Relaxed crystal structures

Be4GaAsTe4 (R3m), relaxed in r2SCAN+rVV10:
{"group": "R3m", "cell": {"a": 3.99, "c": 48.826}, "sites": [["Ga", "3a", 0, 0, 0.9965], ["Be", "3a", 0, 0, 0.2015], ["Be", "3a", 0, 0, 0.4016], ["Be", "3a", 0, 0, 0.6015], ["Be", "3a", 0, 0, 0.8016], ["Te", "3a", 0, 0, 0.0517], ["Te", "3a", 0, 0, 0.2512], ["Te", "3a", 0, 0, 0.4514], ["As", "3a", 0, 0, 0.6474], ["Te", "3a", 0, 0, 0.8513]]}

Au2ScGaO4 (P2/m), relaxed in r2SCAN+rVV10:
{"group": "P2/m", "cell": {"a": 5.388, "b": 3.106, "c": 6.362, "beta": 106.44}, "sites": [["Ga", "1a", 0, 0, 0], ["Sc", "1e", 0.5, 0.5, 0], ["Au", "1g", 0.5, 0, 0.5], ["Au", "1f", 0, 0.5, 0.5], ["O", "2m", 0.372, 0, 0.1626], ["O", "2n", 0.9035, 0.5, 0.1635]]}

Be4GaAsTe4 (Imm2), relaxed in r2SCAN+rVV10:
{"group": "Imm2", "cell": {"a": 3.99, "b": 19.92, "c": 5.641}, "sites": [["Ga", "2a", 0, 0, 0.045], ["Be", "4d", 0, 0.2019, 0.0014], ["Be", "4d", 0, 0.4046, -0.0064], ["As", "2b", 0, 0.5, 0.7877], ["Te", "4d", 0, 0.103, 0.7459], ["Te", "4d", 0, 0.3016, 0.7505]]}

Be2GaAsTe2 (Imm2), relaxed in r2SCAN+rVV10:
{"group": "Imm2", "cell": {"a": 3.993, "b": 11.959, "c": 5.638}, "sites": [["Ga", "2a", 0, 0, 0.045], ["Be", "4d", 0, 0.342, -0.0041], ["As", "2b", 0, 0.5, 0.7881], ["Te", "4d", 0, 0.1727, 0.7472]]}

Be4GaSbTe4 (Imm2), relaxed in r2SCAN+rVV10:
{"group": "Imm2", "cell": {"a": 4.071, "b": 20.297, "c": 5.719}, "sites": [["Ga", "2a", 0, 0, 0.027], ["Be", "4d", 0, 0.2021, 0.0174], ["Be", "4d", 0, 0.3971, 0.0119], ["Sb", "2b", 0, 0.5, 0.7985], ["Te", "4d", 0, 0.1065, 0.7558], ["Te", "4d", 0, 0.299, 0.7615]]}

Be4GaAsTe4 (Pmn21), relaxed in r2SCAN+rVV10:
{"group": "Pmn2_1", "cell": {"a": 3.987, "b": 19.928, "c": 5.639}, "sites": [["Ga", "2a", 0, 0.0435, 0.045], ["Be", "2a", 0, 0.2506, 0.015], ["Be", "2a", 0, 0.4502, 0.0139], ["Be", "2a", 0, 0.6502, 0.0137], ["Be", "2a", 0, 0.8523, 1.0087], ["As", "2a", 0, 0.9453, 0.79], ["Te", "2a", 0, 0.1515, 0.7606], ["Te", "2a", 0, 0.3502, 0.7637], ["Te", "2a", 0, 0.5501, 0.7638], ["Te", "2a", 0, 0.7504, 0.764]]}

Be4GaAsTe4 (R3m), relaxed in r2SCAN+rVV10:
{"group": "R3m", "cell": {"a": 3.99, "c": 97.672}, "sites": [["Ga", "3a", 0, 0, 0.9976], ["Be", "3a", 0, 0, 0.1002], ["Be", "3a", 0, 0, 0.2], ["Ga", "3a", 0, 0, 0.2975], ["Be", "3a", 0, 0, 0.4002], ["Be", "3a", 0, 0, 0.5], ["Be", "3a", 0, 0, 0.5999], ["Be", "3a", 0, 0, 0.7002], ["Be", "3a", 0, 0, 0.8001], ["Be", "3a", 0, 0, 0.8999], ["Te", "3a", 0, 0, 0.0253], ["Te", "3a", 0, 0, 0.125], ["Te", "3a", 0, 0, 0.2248], ["As", "3a", 0, 0, 0.3231], ["Te", "3a", 0, 0, 0.4251], ["Te", "3a", 0, 0, 0.5249], ["As", "3a", 0, 0, 0.6229], ["Te", "3a", 0, 0, 0.7252], ["Te", "3a", 0, 0, 0.825], ["Te", "3a", 0, 0, 0.9248]]}
